Relaxed crystal structures

Hf3C2Bi2 (R-3m), relaxed in r2SCAN:
{"group": "R-3m", "cell": {"a": 3.357, "c": 42.452}, "sites": [["Hf", "3a", 0, 0, 0], ["Hf", "6c", 0, 0, 0.3927], ["C", "6c", 0, 0, 0.301], ["Bi", "6c", 0, 0, 0.1183]]}

Hf3Tl2C2 (R-3m), relaxed in r2SCAN:
{"group": "R-3m", "cell": {"a": 3.346, "c": 38.114}, "sites": [["Hf", "3a", 0, 0, 0], ["Hf", "6c", 0, 0, 0.3986], ["C", "6c", 0, 0, 0.2968], ["Tl", "6c", 0, 0, 0.1319]]}

Hf3Tl2C2 (C2/m), relaxed in r2SCAN:
{"group": "C2/m", "cell": {"a": 5.838, "b": 3.332, "c": 12.914, "beta": 103.22}, "sites": [["Hf", "2a", 0, 0, 0], ["Hf", "4i", 0.7664, 0, 0.1979], ["C", "4i", 0.3893, 0, 0.1102], ["Tl", "4i", 0.199, 0, 0.3962]]}

Hf3Tl2C2 (P-3m1), relaxed in r2SCAN:
{"group": "P-3m1", "cell": {"a": 3.339, "c": 12.836}, "sites": [["Hf", "1a", 0, 0, 0], ["Hf", "2d", "2/3", "1/3", 0.1952], ["C", "2d", "1/3", "2/3", 0.1081], ["Tl", "2c", 0, 0, 0.3886]]}

Hf3Pb2C2 (C2/m), relaxed in r2SCAN:
{"group": "C2/m", "cell": {"a": 5.789, "b": 3.313, "c": 13.712, "beta": 93.57}, "sites": [["Hf", "2a", 0, 0, 0], ["Hf", "4i", 0.3603, 0, 0.1847], ["Pb", "4i", 0.0725, 0, 0.3779], ["C", "4i", 0.6814, 0, 0.101]]}

Hf3PbC2Bi (P2/m), relaxed in r2SCAN:
{"group": "P2/m", "cell": {"a": 5.787, "b": 3.334, "c": 14.411, "beta": 96.97}, "sites": [["Hf", "1a", 0, 0, 0], ["Hf", "1e", 0.5, 0.5, 0], ["Hf", "2m", 0.3847, 0, 0.1765], ["Hf", "2n", 0.8888, 0.5, 0.1769], ["Pb", "2m", 0.1137, 0, 0.3689], ["Bi", "2n", 0.6076, 0.5, 0.3516], ["C", "2m", 0.6956, 0, 0.0972], ["C", "2n", 0.1959, 0.5, 0.0959]]}

Hf12C8Sb9 (R-3m), relaxed in r2SCAN:
{"group": "R-3m", "cell": {"a": 6.683, "c": 43.818}, "sites": [["Hf", "3a", 0, 0, 0], ["Hf", "9e", 0.5, 0, 0], ["Hf", "6c", 0, 0, 0.2758], ["Hf", "18h", 0.5003, 0.4997, 0.2755], ["C", "6c", 0, 0, 0.3649], ["C", "18h", 0.4996, 0.5004, 0.3646], ["Sb", "6c", 0, 0, 0.1122], ["Sb", "18h", 0.5013, 0.4987, 0.1116], ["Sb", "3b", 0, 0, 0.5]]}

Hf3Pb2C2 (P-6m2), relaxed in r2SCAN:
{"group": "P-6m2", "cell": {"a": 3.351, "c": 26.374}, "sites": [["Pb", "1a", 0, 0, 0], ["Hf", "2i", "2/3", "1/3", 0.0938], ["C", "2h", "1/3", "2/3", 0.1363], ["Hf", "2g", 0, 0, 0.1885], ["C", "2i", "2/3", "1/3", 0.2409], ["Hf", "2h", "1/3", "2/3", 0.2836], ["Pb", "2g", 0, 0, 0.3825], ["Pb", "1f", "2/3", "1/3", 0.5]]}

Hf3Pb2C2 (P-6m2), relaxed in r2SCAN:
{"group": "P-6m2", "cell": {"a": 3.348, "c": 26.719}, "sites": [["Pb", "1a", 0, 0, 0], ["Hf", "2i", "2/3", "1/3", 0.0926], ["C", "2h", "1/3", "2/3", 0.1346], ["Hf", "2g", 0, 0, 0.1862], ["C", "2i", "2/3", "1/3", 0.2378], ["Hf", "2h", "1/3", "2/3", 0.2801], ["Pb", "2g", 0, 0, 0.377], ["Pb", "1b", 0, 0, 0.5]]}

Hf3Pb2C2 (R-3m), relaxed in r2SCAN:
{"group": "R-3m", "cell": {"a": 3.321, "c": 40.86}, "sites": [["Hf", "3a", 0, 0, 0], ["Hf", "6c", 0, 0, 0.2713], ["Pb", "6c", 0, 0, 0.4596], ["C", "6c", 0, 0, 0.3671]]}
